Relaxed structures: Fm-3m NaBr(100) on I4/mmm Rb2HgO2(001)

5 cells of NaBr(100) on 5 of Rb2HgO2(001), with [03-1] along [2-10]; the film is strained by −1.9% and −1.9% in the plane and +0.9% along its normal. The learned potential PET-MAD placed the film on the substrate, for up to three pairs of terminations. DFT then relaxed up to 6 Å on each side of the interface, with the rest of the substrate held and the rest of the film rigid, and the same atoms of each slab alone.

The interface (35 Br, 15 Hg, 35 Na, 30 O and 30 Rb atoms), relaxed in r2SCAN+rVV10:
145
Lattice="4.0872 8.1744 0 -8.1744 4.0872 0 0 0 53.76" pbc="T T F"
Rb -2.037 2.052 6.649
Rb -6.124 6.139 6.649
Rb -2.037 6.139 6.649
Rb 2.05 6.139 6.649
Rb -2.037 10.226 6.649
O -8.166 4.098 7.15
O -4.078 4.098 7.15
O 0.009 4.098 7.15
O -4.079 8.185 7.15
O 0.009 8.185 7.15
Hg 0.004 0.006 9.119
Hg -4.083 4.093 9.119
Hg 0.004 4.093 9.119
Hg -4.083 8.18 9.119
Hg 0.004 8.18 9.119
O 0 0 11.088
O -4.087 4.087 11.088
O 0 4.087 11.088
O -4.087 8.174 11.088
O 0 8.174 11.088
Rb -2.044 2.044 11.49
Rb -6.131 6.131 11.49
Rb -2.044 6.131 11.49
Rb 2.044 6.131 11.49
Rb -2.044 10.218 11.49
Rb 0 0 13.849
Rb -4.087 4.087 13.849
Rb 0 4.087 13.849
Rb -4.087 8.174 13.849
Rb 0 8.174 13.849
O -2.044 2.044 14.251
O -6.131 6.131 14.251
O -2.044 6.131 14.251
O 2.044 6.131 14.251
O -2.044 10.218 14.251
Hg -2.044 2.044 16.235
Hg -6.131 6.131 16.235
Hg -2.044 6.131 16.235
Hg 2.044 6.131 16.235
Hg -2.044 10.218 16.235
O -2.044 2.044 18.219
O -6.131 6.131 18.219
O -2.044 6.131 18.219
O 2.044 6.131 18.219
O -2.044 10.218 18.219
Rb 0 0 18.622
Rb -4.087 4.087 18.622
Rb 0 4.087 18.622
Rb -4.087 8.174 18.622
Rb 0 8.174 18.622
Rb -2.044 2.044 20.98
Rb -6.131 6.131 20.98
Rb -2.044 6.131 20.98
Rb 2.044 6.131 20.98
Rb -2.044 10.218 20.98
O -4.09 4.097 21.341
O -4.084 8.165 21.341
O 0.01 8.177 21.34
O 4.078 8.171 21.341
O 0 4.087 21.722
Hg 0.004 0.015 23.308
Hg -4.073 4.079 23.307
Hg -4.107 8.178 23.308
Hg -0.008 8.155 23.307
Hg -0.003 4.086 23.686
O 0.015 0.036 25.269
O -4.053 4.063 25.268
O -0.025 8.13 25.268
O -4.133 8.19 25.269
O -0.006 4.085 25.684
Rb -2.048 10.215 25.683
Rb -2.103 1.962 25.776
Rb -6.059 6.073 25.779
Rb -2.127 6.184 25.776
Rb 2.095 6.204 25.778
Na -0.013 4.094 27.911
Br -0.411 1.257 28.982
Br -2.858 4.495 28.98
Br 0.379 6.942 28.978
Br -5.348 7.792 28.98
Br -2.06 10.231 29.162
Na -5.714 4.921 29.295
Na 3.25 6.577 29.294
Na -2.493 7.366 29.291
Na 0.804 9.798 29.293
Na -0.406 1.293 32.054
Br -0.017 4.101 32.141
Na -2.824 4.489 32.053
Br -5.709 4.916 32.141
Br 3.255 6.583 32.14
Na 0.371 6.908 32.052
Br -2.5 7.372 32.139
Na -5.384 7.799 32.053
Br 0.798 9.792 32.139
Na -2.061 10.231 32.149
Br -0.426 1.239 35.088
Na -3.287 1.648 35.088
Na -0.017 4.1 35.088
Br -2.878 4.509 35.088
Na -5.739 4.918 35.088
Na 3.252 6.553 35.088
Br 0.391 6.961 35.088
Na -2.47 7.37 35.088
Br -5.331 7.779 35.088
Br -2.061 10.231 35.088
Na -0.426 1.239 38.06
Br -3.287 1.648 38.06
Br -0.017 4.1 38.06
Na -2.878 4.509 38.06
Br -5.739 4.918 38.06
Br 3.252 6.553 38.06
Na 0.391 6.961 38.06
Br -2.47 7.37 38.06
Na -5.331 7.779 38.06
Na -2.061 10.231 38.06
Br -0.426 1.239 41.032
Na -3.287 1.648 41.032
Na -0.017 4.1 41.032
Br -2.878 4.509 41.032
Na -5.739 4.918 41.032
Na 3.252 6.553 41.032
Br 0.391 6.961 41.032
Na -2.47 7.37 41.032
Br -5.331 7.779 41.032
Br -2.061 10.231 41.032
Na -0.415 1.243 44.023
Br -3.282 1.647 43.985
Br -0.012 4.099 43.985
Na -2.868 4.513 44.023
Br -5.735 4.917 43.985
Br 3.257 6.552 43.985
Na 0.402 6.965 44.023
Br -2.465 7.369 43.985
Na -5.32 7.782 44.023
Na -2.05 10.235 44.023
Na -3.281 1.647 46.901
Na -0.011 4.1 46.901
Na -5.733 4.917 46.901
Na 3.259 6.552 46.901
Na -2.463 7.369 46.901
Br -0.42 1.236 47.044
Br -2.872 4.506 47.044
Br 0.397 6.958 47.044
Br -5.324 7.776 47.044
Br -2.055 10.228 47.044

The strained slab of Fm-3m NaBr(100) alone (35 Br and 35 Na atoms), relaxed in r2SCAN+rVV10:
70
Lattice="4.0872 8.1744 0 -8.1744 4.0872 0 0 0 32" pbc="T T F"
Br -0.422 1.235 7.021
Br -2.874 4.505 7.021
Br 0.396 6.956 7.021
Br -5.326 7.774 7.02
Br -2.056 10.227 7.02
Na -3.282 1.646 7.166
Na -0.013 4.097 7.163
Na -5.735 4.916 7.165
Na 3.257 6.551 7.166
Na -2.465 7.368 7.166
Na -0.425 1.237 10.03
Na -2.877 4.506 10.027
Na 0.392 6.958 10.027
Na -5.331 7.776 10.027
Na -2.06 10.228 10.03
Br -3.287 1.644 10.075
Br -0.017 4.096 10.075
Br -5.739 4.913 10.074
Br 3.253 6.548 10.074
Br -2.47 7.366 10.074
Br -0.43 1.237 13.025
Na -3.291 1.646 13.025
Na -0.021 4.098 13.025
Br -2.883 4.507 13.025
Na -5.744 4.916 13.025
Na 3.248 6.551 13.025
Br 0.387 6.959 13.025
Na -2.474 7.368 13.025
Br -5.335 7.777 13.025
Br -2.065 10.229 13.025
Na -0.43 1.237 15.997
Br -3.291 1.646 15.997
Br -0.021 4.098 15.997
Na -2.883 4.507 15.997
Br -5.744 4.916 15.997
Br 3.248 6.551 15.997
Na 0.387 6.959 15.997
Br -2.474 7.368 15.997
Na -5.335 7.777 15.997
Na -2.065 10.229 15.997
Br -0.43 1.237 18.969
Na -3.291 1.646 18.969
Na -0.021 4.098 18.969
Br -2.883 4.507 18.969
Na -5.744 4.916 18.969
Na 3.248 6.551 18.969
Br 0.387 6.959 18.969
Na -2.474 7.368 18.969
Br -5.335 7.777 18.969
Br -2.065 10.229 18.969
Br -3.287 1.645 21.921
Br -0.017 4.097 21.921
Br -5.739 4.915 21.921
Br 3.253 6.549 21.921
Br -2.469 7.367 21.921
Na -0.42 1.241 21.959
Na -2.872 4.51 21.959
Na 0.398 6.963 21.959
Na -5.324 7.78 21.959
Na -2.055 10.233 21.959
Na -3.285 1.645 24.837
Na -0.015 4.098 24.837
Na -5.737 4.915 24.837
Na 3.254 6.55 24.837
Na -2.468 7.367 24.837
Br -0.424 1.234 24.98
Br -2.876 4.504 24.98
Br 0.393 6.956 24.98
Br -5.329 7.774 24.98
Br -2.059 10.226 24.98
